Relaxed structures: C2/m Ni3Sn4(100) on Fddd InOF(100)

2 cells of Ni3Sn4(100) on 1 of InOF(100), with [01-1] along [01-1]; the film is strained by +3.8% and −1.8% in the plane and −0.6% along its normal. The learned potential PET-MAD placed the film on the substrate, for up to three pairs of terminations. DFT then relaxed up to 6 Å on each side of the interface, with the rest of the substrate held and the rest of the film rigid, and the same atoms of each slab alone.

The interface (22 F, 22 In, 12 Ni, 22 O and 16 Sn atoms), relaxed in r2SCAN+rVV10:
94
Lattice="6.6107 0 0 -1.2867 6.4843 0 0 0 44.8" pbc="T T F"
F 1.167 0.88 6.699
In 1.622 1.986 8.242
O 3.797 2.24 8.226
O 1.707 4.08 8.337
In 3.78 4.215 8.698
F -0.969 5.085 8.825
F -0.238 1.673 9.254
In 0.893 5.169 9.936
O 2.239 0.848 9.989
In 4.409 1.276 9.975
O 3.117 5.634 10.086
F 4.416 3.374 10.745
F 1.043 3.311 10.995
In 1.074 1.32 11.735
O -0.235 5.61 11.746
O 5.526 0.945 11.78
In 4.233 5.269 11.881
F 2.996 1.722 12.597
F 2.338 4.923 12.722
In 4.902 1.944 13.539
O 0.436 2.356 13.539
O 4.888 4.129 13.539
In 0.422 4.54 13.539
F 1.653 0 14.42
F 4.958 0 14.42
In 1.597 1.944 15.3
O 3.742 2.356 15.3
O 1.582 4.129 15.3
In 3.727 4.54 15.3
F -0.322 1.621 16.181
F -0.965 4.863 16.181
O 2.226 0.886 17.061
In 4.371 1.298 17.061
In 0.953 5.187 17.061
O 3.098 5.598 17.061
F 1.009 3.242 17.942
F 4.315 3.242 17.942
O 5.531 0.886 18.823
In 1.065 1.298 18.823
In 4.259 5.187 18.823
O -0.207 5.598 18.823
F 2.984 1.621 19.703
F 2.34 4.863 19.703
In 4.902 1.944 20.584
O 0.436 2.356 20.584
O 4.888 4.129 20.584
In 0.422 4.54 20.584
F 3.706 6.476 21.382
F 0.305 6.459 21.515
O 3.718 2.36 22.326
In 3.7 4.553 22.294
In 1.572 1.941 22.366
O 1.552 4.126 22.372
F 6.266 1.575 23.226
F 5.575 4.702 23.37
O 3.114 5.676 23.982
O 2.199 0.885 24.144
In 4.341 1.343 24.092
In 0.957 5.178 24.174
F 0.829 3.216 24.982
F 3.845 3.147 25.095
In 4.247 5.172 25.707
O 5.455 0.961 25.905
In 0.99 1.323 25.876
O -0.296 5.588 25.889
F 2.183 5.124 26.325
Ni 4.766 1.663 27.503
Ni 0.683 4.971 27.509
Sn 2.37 0.993 28.329
Sn 4.989 4.136 28.325
Sn 5.909 0.695 29.449
Sn 1.951 3.98 29.407
Ni 3.951 2.33 29.902
Ni -0.012 5.598 29.921
Ni 1.478 1.661 30.73
Ni 4.121 4.88 30.727
Sn 3.44 0.013 31.248
Sn -0.496 3.277 31.236
Sn 3.084 3.037 32.392
Sn -0.868 6.279 32.401
Ni 0.697 2.283 33.22
Ni 3.359 5.525 33.22
Sn 4.947 1.506 34.084
Sn 0.998 4.748 34.084
Sn 1.84 1.342 35.258
Sn 4.502 4.584 35.258
Ni -0.126 2.955 35.667
Ni 2.536 6.197 35.667
Ni 4.011 2.276 36.434
Ni 0.063 5.518 36.434
Sn 6.012 0.632 37.167
Sn 2.063 3.874 37.167
Sn 3.008 0.383 38.111
Sn 5.67 3.625 38.111

The slab of Fddd InOF(100) alone (22 F, 22 In and 22 O atoms), relaxed in r2SCAN+rVV10:
66
Lattice="6.6107 0 0 -1.2867 6.4843 0 0 0 34.56" pbc="T T F"
F 1.167 0.88 6.911
O 3.797 2.24 8.437
In 1.622 1.986 8.453
O 1.707 4.08 8.548
In 3.78 4.215 8.91
F -0.969 5.085 9.037
F -0.238 1.673 9.465
In 0.893 5.169 10.148
O 2.239 0.848 10.201
In 4.409 1.276 10.187
O 3.117 5.634 10.297
F 4.416 3.374 10.956
F 1.043 3.311 11.207
In 1.074 1.32 11.947
O 5.526 0.945 11.992
O -0.235 5.61 11.958
In 4.233 5.269 12.093
F 2.996 1.722 12.808
F 2.338 4.923 12.934
In 4.902 1.944 13.751
O 0.436 2.356 13.751
O 4.888 4.129 13.751
In 0.422 4.54 13.751
F 1.653 0 14.631
F 4.958 0 14.631
In 1.597 1.944 15.512
O 3.742 2.356 15.512
O 1.582 4.129 15.512
In 3.727 4.54 15.512
F -0.322 1.621 16.393
F -0.965 4.863 16.393
O 2.226 0.886 17.273
In 4.371 1.298 17.273
In 0.953 5.187 17.273
O 3.098 5.598 17.273
F 1.009 3.242 18.154
F 4.315 3.242 18.154
O 5.531 0.886 19.034
In 1.065 1.298 19.034
In 4.259 5.187 19.034
O -0.207 5.598 19.034
F 2.984 1.621 19.915
F 2.34 4.863 19.915
In 4.902 1.944 20.796
O 0.436 2.356 20.796
O 4.888 4.129 20.796
In 0.422 4.54 20.796
F 1.702 0.016 21.596
F 5.047 0.024 21.721
In 1.682 1.94 22.457
O 3.8 2.358 22.547
O 1.599 4.105 22.58
In 3.75 4.548 22.607
F -0.897 4.924 23.316
F -0.211 1.737 23.58
O 2.261 0.915 24.242
O 3.055 5.607 24.335
In 4.345 1.334 24.358
In 0.952 5.126 24.394
F 4.351 3.348 25.046
F 1.226 3.279 25.501
In 0.739 1.28 25.629
O -0.28 5.699 25.977
O 5.407 0.924 26.099
In 4.297 5.234 26.083
F 3.267 4.528 27.572

The strained slab of C2/m Ni3Sn4(100) alone (12 Ni and 16 Sn atoms), relaxed in r2SCAN+rVV10:
28
Lattice="6.6107 0 0 -1.2867 6.4843 0 0 0 24" pbc="T T F"
Ni 4.51 1.879 6.793
Ni 0.563 5.123 6.794
Sn 2.264 1.01 7.366
Sn 4.93 4.249 7.366
Sn 5.932 0.711 8.414
Sn 1.984 3.954 8.415
Ni 3.946 2.343 9.16
Ni -0.003 5.584 9.16
Ni 1.478 1.654 9.79
Ni 4.14 4.897 9.79
Sn 3.47 0.019 10.314
Sn -0.478 3.26 10.314
Sn 3.058 3.072 11.49
Sn -0.891 6.314 11.49
Ni 0.687 2.305 12.314
Ni 3.349 5.547 12.314
Sn 4.936 1.527 13.178
Sn 0.988 4.769 13.178
Sn 1.83 1.363 14.352
Sn 4.492 4.606 14.352
Ni -0.136 2.976 14.76
Ni 2.526 6.218 14.76
Ni 4.001 2.297 15.528
Ni 0.052 5.54 15.528
Sn 6.002 0.653 16.261
Sn 2.053 3.896 16.261
Sn 2.998 0.404 17.205
Sn 5.66 3.646 17.205

The interface (22 F, 22 In, 12 Ni, 22 O and 16 Sn atoms), relaxed in r2SCAN+rVV10:
94
Lattice="6.6107 0 0 -1.2867 6.4843 0 0 0 44.8" pbc="T T F"
F 1.167 0.88 6.787
In 1.622 1.986 8.329
O 3.797 2.24 8.314
O 1.707 4.08 8.425
In 3.78 4.215 8.786
F -0.969 5.085 8.913
F -0.238 1.673 9.342
In 0.893 5.169 10.024
O 2.239 0.848 10.077
In 4.409 1.276 10.063
O 3.117 5.634 10.173
F 4.416 3.374 10.833
F 1.043 3.311 11.083
In 1.074 1.32 11.823
O -0.235 5.61 11.834
O 5.526 0.945 11.868
In 4.233 5.269 11.969
F 2.996 1.722 12.684
F 2.338 4.923 12.81
In 4.902 1.944 13.627
O 0.436 2.356 13.627
O 4.888 4.129 13.627
In 0.422 4.54 13.627
F 1.653 0 14.508
F 4.958 0 14.508
In 1.597 1.944 15.388
O 3.742 2.356 15.388
O 1.582 4.129 15.388
In 3.727 4.54 15.388
F -0.322 1.621 16.269
F -0.965 4.863 16.269
O 2.226 0.886 17.149
In 4.371 1.298 17.149
In 0.953 5.187 17.149
O 3.098 5.598 17.149
F 1.009 3.242 18.03
F 4.315 3.242 18.03
O 5.531 0.886 18.911
In 1.065 1.298 18.911
In 4.259 5.187 18.911
O -0.207 5.598 18.911
F 2.984 1.621 19.791
F 2.34 4.863 19.791
In 4.902 1.944 20.672
O 0.436 2.356 20.672
O 4.888 4.129 20.672
In 0.422 4.54 20.672
F 5.002 0.008 21.531
F 0.341 6.462 21.615
O 3.732 2.349 22.41
O 1.599 4.13 22.439
In 3.733 4.547 22.423
In 1.585 1.954 22.45
F 5.679 4.58 23.254
F -0.304 1.598 23.367
In 4.356 1.3 24.136
O 3.146 5.635 24.14
O 2.205 0.909 24.231
In 0.911 5.219 24.175
F 3.78 3.135 25.187
F 0.864 3.313 25.15
O -0.516 5.633 25.749
O 5.336 1.1 26.025
In 0.999 1.383 26.008
In 4.034 5.164 26.051
F 1.916 5.494 26.364
Sn 4.195 2.048 27.524
Sn 0.217 5.219 27.686
Ni 1.875 1.209 28.421
Ni 4.509 4.392 28.494
Sn 6.057 0.441 29.25
Sn 2.115 3.652 29.273
Sn 3.061 0.191 30.386
Sn 5.697 3.394 30.456
Ni 1.074 1.807 30.896
Ni 3.724 5.052 30.901
Ni 1.267 4.352 31.737
Ni 5.225 1.094 31.76
Sn 3.234 2.726 32.217
Sn -0.694 5.983 32.202
Sn 0.198 2.516 33.395
Sn 2.86 5.758 33.395
Ni 4.435 1.749 34.2
Ni 0.486 4.991 34.2
Sn 2.072 0.975 35.026
Sn 4.734 4.217 35.026
Sn 5.528 0.856 36.366
Sn 1.579 4.098 36.366
Ni 3.561 2.468 36.605
Ni -0.388 5.71 36.605
Ni 1.083 1.79 37.279
Ni 3.745 5.032 37.279
Sn 3.003 0.214 38.027
Sn 5.665 3.456 38.027

The strained slab of C2/m Ni3Sn4(100) alone (12 Ni and 16 Sn atoms), relaxed in r2SCAN+rVV10:
28
Lattice="6.6107 0 0 -1.2867 6.4843 0 0 0 24" pbc="T T F"
Sn 4.048 2.074 6.798
Sn 0.1 5.316 6.799
Ni 1.839 1.173 7.693
Ni 4.502 4.415 7.693
Sn 5.976 0.491 8.395
Sn 2.027 3.733 8.395
Sn 3.024 0.201 9.61
Sn 5.686 3.443 9.61
Ni 1.028 1.84 10.055
Ni 3.69 5.082 10.055
Ni 5.211 1.119 10.927
Ni 1.262 4.361 10.927
Sn 3.21 2.762 11.372
Sn -0.739 6.004 11.371
Sn 0.171 2.543 12.563
Sn 2.833 5.785 12.563
Ni 4.408 1.776 13.368
Ni 0.459 5.018 13.368
Sn 2.046 1.002 14.194
Sn 4.708 4.244 14.194
Sn 5.501 0.883 15.534
Sn 1.553 4.125 15.534
Ni 3.534 2.495 15.774
Ni -0.414 5.737 15.774
Ni 1.057 1.817 16.447
Ni 3.719 5.059 16.447
Sn 2.977 0.241 17.195
Sn 5.639 3.483 17.195

The interface (22 F, 22 In, 12 Ni, 22 O and 16 Sn atoms), relaxed in r2SCAN+rVV10:
94
Lattice="6.6107 0 0 -1.2867 6.4843 0 0 0 44.8" pbc="T T F"
F 1.167 0.88 6.854
In 1.622 1.986 8.397
O 3.797 2.24 8.381
O 1.707 4.08 8.492
In 3.78 4.215 8.853
F -0.969 5.085 8.98
F -0.238 1.673 9.409
O 2.239 0.848 10.144
In 4.409 1.276 10.13
In 0.893 5.169 10.091
O 3.117 5.634 10.241
F 4.416 3.374 10.9
F 1.043 3.311 11.15
O 5.526 0.945 11.935
In 1.074 1.32 11.89
O -0.235 5.61 11.901
In 4.233 5.269 12.036
F 2.996 1.722 12.752
F 2.338 4.923 12.877
In 4.902 1.944 13.694
O 0.436 2.356 13.694
O 4.888 4.129 13.694
In 0.422 4.54 13.694
F 1.653 0 14.575
F 4.958 0 14.575
In 1.597 1.944 15.455
O 3.742 2.356 15.455
O 1.582 4.129 15.455
In 3.727 4.54 15.455
F -0.322 1.621 16.336
F -0.965 4.863 16.336
O 2.226 0.886 17.216
In 4.371 1.298 17.216
In 0.953 5.187 17.216
O 3.098 5.598 17.216
F 1.009 3.242 18.097
F 4.315 3.242 18.097
O 5.531 0.886 18.978
In 1.065 1.298 18.978
In 4.259 5.187 18.978
O -0.207 5.598 18.978
F 2.984 1.621 19.858
F 2.34 4.863 19.858
In 4.902 1.944 20.739
O 0.436 2.356 20.739
O 4.888 4.129 20.739
In 0.422 4.54 20.739
F 5.046 0.017 21.6
F 0.355 6.455 21.73
In 1.575 1.965 22.525
O 3.725 2.343 22.477
O 1.603 4.134 22.506
In 3.737 4.548 22.487
F 5.695 4.541 23.293
F -0.3 1.634 23.484
In 4.345 1.307 24.203
In 0.89 5.244 24.221
O 3.153 5.651 24.182
O 2.185 0.943 24.329
F 3.833 3.179 25.253
F 0.936 3.348 25.263
O -0.597 5.617 25.772
O 5.317 1.132 26.108
In 0.959 1.387 26.092
In 3.947 5.175 26.141
F 1.858 5.732 26.295
Sn 4.087 2.026 27.613
Sn 0.114 5.178 27.702
Ni 2.042 3.583 28.3
Ni 6.055 0.34 28.39
Ni 1.874 1.095 28.622
Ni 4.465 4.308 28.696
Sn -0.125 2.663 29.343
Sn 2.559 5.95 29.341
Sn 2.954 2.897 30.586
Sn -0.987 6.128 30.624
Ni 2.659 0.431 31.335
Ni 5.327 3.671 31.333
Sn 5.029 1.198 32.209
Sn 1.104 4.423 32.202
Sn 1.489 1.39 33.363
Sn 4.151 4.632 33.363
Ni -0.474 3.003 33.861
Ni 2.188 6.246 33.861
Ni 5.911 0.473 34.633
Ni 1.963 3.715 34.633
Sn 3.953 2.083 35.173
Sn 0.005 5.325 35.173
Sn 0.324 2.349 36.356
Sn 2.986 5.592 36.356
Ni 2.755 3.068 37.057
Ni -1.193 6.311 37.057
Sn 2.314 0.719 37.951
Sn 4.976 3.961 37.951

The strained slab of C2/m Ni3Sn4(100) alone (12 Ni and 16 Sn atoms), relaxed in r2SCAN+rVV10:
28
Lattice="6.6107 0 0 -1.2867 6.4843 0 0 0 24" pbc="T T F"
Sn 3.886 2.134 6.863
Sn -0.062 5.376 6.863
Ni 5.924 0.461 7.538
Ni 1.975 3.703 7.538
Ni 1.788 1.143 8.218
Ni 4.45 4.385 8.218
Sn -0.186 2.763 8.453
Sn 2.476 6.006 8.453
Sn 2.924 2.924 9.822
Sn -1.025 6.166 9.822
Ni 2.641 0.442 10.6
Ni 5.303 3.684 10.6
Sn 5.016 1.207 11.447
Sn 1.067 4.449 11.447
Sn 1.457 1.413 12.609
Sn 4.119 4.655 12.609
Ni -0.505 3.026 13.108
Ni 2.157 6.269 13.108
Ni 5.88 0.496 13.88
Ni 1.932 3.738 13.88
Sn 3.922 2.106 14.42
Sn -0.027 5.348 14.42
Sn 0.293 2.372 15.602
Sn 2.955 5.614 15.602
Ni 2.724 3.091 16.304
Ni -1.225 6.333 16.304
Sn 2.283 0.742 17.198
Sn 4.944 3.984 17.198
